Relaxed surfaces of HfPt2Si (Pnma)

Miller indices refer to the conventional cell with roughly a = 7.0 Å, b = 6.8 Å, c = 5.3 Å. A slab's termination, or an adsorbate's site, needn't be the most stable one. Unless it was free, the lattice is the bulk crystal's, which may come from another functional.

A (201) slab (16 Hf, 32 Pt and 16 Si atoms), relaxed in r2SCAN:
64
Lattice="6.8142 0 0 0 12.6181 0 0 0 26.7044" pbc="T T F"
Si 1.704 0.832 7.19
Pt 3.745 1.854 7.659
Pt 6.476 1.854 7.659
Hf 1.704 3.692 8.317
Si 5.111 10.506 8.426
Pt 0.345 11.867 8.444
Pt 3.062 11.867 8.444
Si 5.111 3.461 8.867
Si 1.704 6.697 8.941
Hf 1.704 9.453 8.989
Hf 5.111 7.858 9.293
Pt 3.693 5.319 9.49
Pt 6.528 5.319 9.49
Hf 5.111 0.583 9.792
Pt 0.319 2.561 10.33
Pt 3.088 2.561 10.33
Pt 3.746 10.224 10.563
Pt 6.475 10.224 10.563
Hf 1.704 12.341 10.909
Pt 0.321 7.562 11.13
Pt 3.086 7.562 11.13
Si 5.111 6.145 11.43
Hf 1.704 5.055 11.56
Si 1.704 9.523 11.759
Hf 5.111 3.441 11.993
Si 5.111 11.606 12.175
Si 1.704 2.274 12.285
Pt 3.727 0.936 12.556
Pt 6.494 0.936 12.556
Hf 5.111 8.807 12.7
Pt 0.308 10.887 13.298
Pt 3.099 10.887 13.298
Pt 3.715 5.944 13.406
Pt 6.506 5.944 13.406
Hf 1.704 8.025 14.005
Pt 0.32 3.277 14.148
Pt 3.087 3.277 14.148
Si 5.111 1.939 14.419
Si 1.704 5.225 14.53
Hf 1.704 0.772 14.712
Si 5.111 7.308 14.945
Hf 5.111 11.776 15.145
Si 1.704 10.686 15.275
Pt 3.728 9.269 15.575
Pt 6.493 9.269 15.575
Hf 5.111 4.49 15.795
Pt 0.339 6.607 16.142
Pt 3.068 6.607 16.142
Pt 3.726 1.653 16.374
Pt 6.495 1.653 16.374
Hf 1.704 3.63 16.913
Pt 0.286 11.512 17.214
Pt 3.121 11.512 17.214
Hf 1.704 8.973 17.411
Hf 5.111 7.378 17.715
Si 1.704 0.752 17.837
Si 5.111 10.134 17.764
Pt 3.752 4.964 18.26
Pt 6.469 4.964 18.26
Si 1.704 6.325 18.279
Hf 5.111 0.521 18.387
Pt 0.338 2.359 19.045
Pt 3.069 2.359 19.045
Si 5.111 3.381 19.514

A (101) slab (12 Hf, 24 Pt and 12 Si atoms), relaxed in r2SCAN:
48
Lattice="6.8142 0 0 0 8.926 0 0 0 26.8564" pbc="T T F"
Hf 5.111 7.286 7.838
Pt 3.767 0.761 8.121
Pt 6.455 0.761 8.121
Hf 1.704 2.987 8.116
Si 1.704 5.833 8.105
Si 5.111 2.725 8.642
Pt 3.721 4.732 8.837
Pt 6.5 4.732 8.837
Si 1.704 0.412 9.121
Pt 0.321 7.381 9.642
Pt 3.086 7.381 9.642
Pt 0.312 2.394 10.406
Pt 3.095 2.394 10.406
Si 5.111 6.203 10.361
Hf 5.111 0.348 10.554
Hf 1.704 5.165 10.946
Hf 5.111 3.785 11.677
Hf 1.704 8.812 11.962
Pt 3.725 6.652 12.288
Pt 6.497 6.652 12.288
Si 1.704 2.789 12.383
Pt 3.728 1.589 13.034
Pt 6.493 1.589 13.034
Si 5.111 8.495 13.278
Si 1.704 6.387 13.579
Pt 0.321 4.366 13.822
Pt 3.086 4.366 13.822
Si 5.111 3.166 14.474
Pt 0.318 8.23 14.569
Pt 3.09 8.23 14.569
Hf 5.111 6.07 14.895
Hf 1.704 2.171 15.179
Hf 5.111 0.791 15.91
Hf 1.704 5.607 16.303
Pt 3.719 3.562 16.45
Pt 6.503 3.562 16.45
Si 1.704 8.679 16.495
Pt 3.729 7.501 17.214
Pt 6.493 7.501 17.214
Si 5.111 5.543 17.735
Pt 0.314 1.224 18.019
Pt 3.093 1.224 18.019
Si 1.704 3.23 18.215
Hf 5.111 2.969 18.74
Pt 0.36 5.194 18.735
Pt 3.047 5.194 18.735
Si 5.111 0.122 18.752
Hf 1.704 7.596 19.018

A (211) slab (16 Hf, 32 Pt and 16 Si atoms), relaxed in r2SCAN:
64
Lattice="8.5409 0 0 -2.3323 10.9849 0 0 0 25.9782" pbc="T T F"
Pt 1.555 1.204 7.681
Si 4.552 9.365 7.891
Si 0.555 10.318 8.101
Si 0.776 3.351 8.278
Pt 0.248 5.694 8.586
Pt -1.741 9.734 8.628
Pt 6.857 3.699 8.744
Hf 2.891 7.335 8.667
Hf 3.916 2.075 9.027
Hf 7.677 1.087 9.1
Pt 2.685 10.466 9.063
Pt 2.622 4.541 9.39
Hf 6.557 7.03 9.515
Pt 0.514 8.398 9.468
Si 4.961 4.757 9.726
Pt 4.687 9.041 10.328
Pt 1.523 2.047 10.381
Si 1.297 6.346 10.615
Hf -0.283 4.081 11.015
Pt 5.671 2.656 11.123
Si 6.027 0.234 11.175
Pt 3.693 6.538 11.157
Pt 3.654 0.612 11.386
Hf -1.268 10.055 11.415
Hf 2.164 8.906 11.73
Pt -0.582 7.26 11.874
Pt 7.953 1.39 12.107
Hf 3.35 3.837 12.119
Si 5.599 7.736 12.12
Pt 5.912 5.299 12.168
Si 1.794 1.542 12.701
Pt 1.583 5.926 12.961
Pt 4.626 9.898 13.017
Si 6.746 3.297 13.277
Pt 0.297 10.525 13.81
Hf 5.191 1.002 13.859
Pt 0.588 3.45 13.871
Si 0.61 8.088 13.858
Pt -1.751 8.564 14.105
Hf 4.044 6.918 14.248
Pt 4.887 4.227 14.592
Hf -1.064 5.77 14.563
Si 2.514 4.606 14.803
Pt 2.515 9.287 14.821
Pt 2.87 2.184 14.855
Hf 0.283 0.758 14.963
Si 4.911 9.478 15.364
Pt 7.018 2.792 15.598
Pt 1.522 6.783 15.65
Si 3.58 0.082 16.252
Pt 5.694 7.426 16.51
Hf -0.348 8.794 16.464
Pt 5.919 0.299 16.588
Hf 0.864 3.753 16.878
Pt 3.524 5.358 16.916
Hf 4.625 2.764 16.952
Pt 1.684 1.141 17.234
Hf 3.317 8.489 17.311
Pt -0.591 6.091 17.35
Pt 5.961 10.13 17.393
Si 7.765 1.488 17.7
Si 5.654 5.507 17.877
Si 1.656 6.46 18.087
Pt 6.986 3.635 18.298
